Relaxed point defects in BaSnBe4O7 (P63mc)

Each is one defect in a periodic cell, named by the atoms that it adds and removes. Nearby atoms may have rearranged, and its site needn't be the most stable one. Unless it was free, the lattice is the bulk crystal's, which may come from another functional.

One O vacancy (Ba8Be32O55Sn8), relaxed in r2SCAN+rVV10:
103
Lattice="-5.5778 0 9.094 0 0 -18.1881 5.5778 -9.6611 0" pbc="T T T"
Be 2.644 -4.747 -17.739
Be 0.002 -0.011 -17.614
O 0.006 -0.019 -14.746
Sn 0.009 -3.226 -13.651
Sn 2.77 -8.057 -13.63
Be 0.003 -0.006 -13.072
Be 2.789 -4.834 -13.04
O 4.254 -8.896 -12.458
O 1.488 -4.054 -12.473
O 0.005 -1.53 -12.461
O 2.778 -6.359 -12.446
Be 4.173 -8.852 -10.801
Be 1.352 -8.811 -10.77
Be 2.73 -6.432 -10.768
Be -1.371 -4.006 -10.833
Be 1.398 -4.02 -10.812
Be 0.004 -1.594 -10.81
O 0.008 -4.704 -10.36
O 2.772 -9.57 -10.296
O 4.098 -7.278 -10.292
O -1.336 -2.431 -10.309
O 1.338 -2.436 -10.305
O 5.569 -9.657 -10.213
O 1.386 -7.241 -10.244
Sn -2.781 -1.594 -9.11
Sn -0.193 -6.33 -8.94
Be 5.575 -9.659 -8.527
Ba 2.739 -8.023 -7.986
Ba 0.032 -3.22 -7.99
O 0.018 -8.205 -7.872
O 1.539 -5.577 -7.876
O -2.734 -3.352 -7.931
O -4.25 -0.803 -7.912
O -1.318 -0.768 -7.914
Be 0.018 -8.087 -6.265
Be 1.435 -5.636 -6.269
Be -2.765 -3.239 -6.266
Be -4.18 -0.815 -6.263
Be -1.386 -0.797 -6.267
Be -1.376 -5.649 -6.019
O -1.337 -7.204 -5.752
O -0.007 -4.905 -5.761
O -4.102 -2.403 -5.77
O -1.447 -2.386 -5.766
O -2.788 -0.078 -5.76
O 1.326 -7.209 -5.737
O -2.751 -4.853 -5.67
Sn 2.794 -8.054 -4.559
Sn 0.005 -3.207 -4.551
Be 5.575 -9.657 -3.979
O 1.323 -8.902 -3.364
O 4.248 -8.919 -3.38
Ba 0.01 -6.458 -3.391
O 2.772 -6.353 -3.378
O -1.454 -4.079 -3.368
O 1.462 -4.066 -3.375
Ba -2.786 -1.609 -3.427
O 0.008 -1.525 -3.365
Be 1.382 -8.871 -1.714
Be 4.179 -8.861 -1.721
Be 2.787 -6.469 -1.737
Be -1.402 -4.034 -1.708
Be 1.388 -4.02 -1.738
Be 0.002 -1.595 -1.709
O 4.078 -7.316 -1.264
O 2.778 -9.603 -1.21
O 1.439 -7.289 -1.21
O 0.009 -4.762 -1.2
O -1.325 -2.456 -1.213
O 1.338 -2.456 -1.205
O -2.783 -4.818 -1.116
O 2.78 -4.825 -1.144
O -0.011 -0.01 -1.114
Sn -0.008 -6.456 -0.007
Sn -2.783 -1.613 -0.012
Be -2.776 -4.829 0.574
Ba 2.804 -8.079 1.111
Ba -0.014 -3.212 1.124
O 0.005 -8.136 1.185
O -1.428 -5.58 1.186
O 1.537 -5.616 1.166
O -2.769 -3.295 1.185
O -4.255 -0.763 1.182
O -1.322 -0.783 1.188
Be -0.002 -8.059 2.835
Be -1.381 -5.636 2.839
Be 1.419 -5.65 2.836
Be -2.778 -3.23 2.836
Be -4.188 -0.801 2.831
Be -1.381 -0.807 2.839
O -1.327 -7.209 3.34
O 1.342 -7.214 3.332
O 0.03 -4.906 3.33
O -4.117 -2.383 3.336
O -1.448 -2.382 3.344
O -2.786 -0.07 3.344
O -2.771 -4.826 3.436
O -5.574 -0.003 3.427
Be -2.786 -4.829 5.106
O 1.307 -8.885 5.745
Ba -0.008 -6.439 5.73
O -1.474 -4.054 5.713
Ba -2.788 -1.601 5.672
